Relaxed point defects in RhSi (P213)

Each is one defect in a periodic cell, named by the atoms that it adds and removes. Nearby atoms may have rearranged, and its site needn't be the most stable one. Unless it was free, the lattice is the bulk crystal's, which may come from another functional.

One interstitial H atom (HRh8Si8), relaxed in r2SCAN with the lattice free:
17
Lattice="-4.7076 -4.7076 0 0 4.7076 -4.7076 0.0001 -4.7077 -4.7077" pbc="T T T"
Rh -4.219 -4.287 -8.917
Rh -0.437 -1.952 -7.471
Si -2.711 -2.913 -7.424
Rh -2.769 -0.473 -6.569
Si -0.407 0.39 -6.575
Rh -2.772 -5.213 -6.545
Si -4.265 -6.72 -5.171
Rh -1.903 -2.821 -5.079
Si -4.245 -1.954 -5.083
Rh -1.874 1.858 -5.107
Si -1.811 -5.166 -4.271
Rh -4.251 -4.311 -4.213
Si -1.898 -0.479 -4.212
H -3.672 -5.76 -3.31
Si -2.77 -2.825 -2.737
Rh -0.412 -1.955 -2.731
Si -0.434 0.418 -1.84
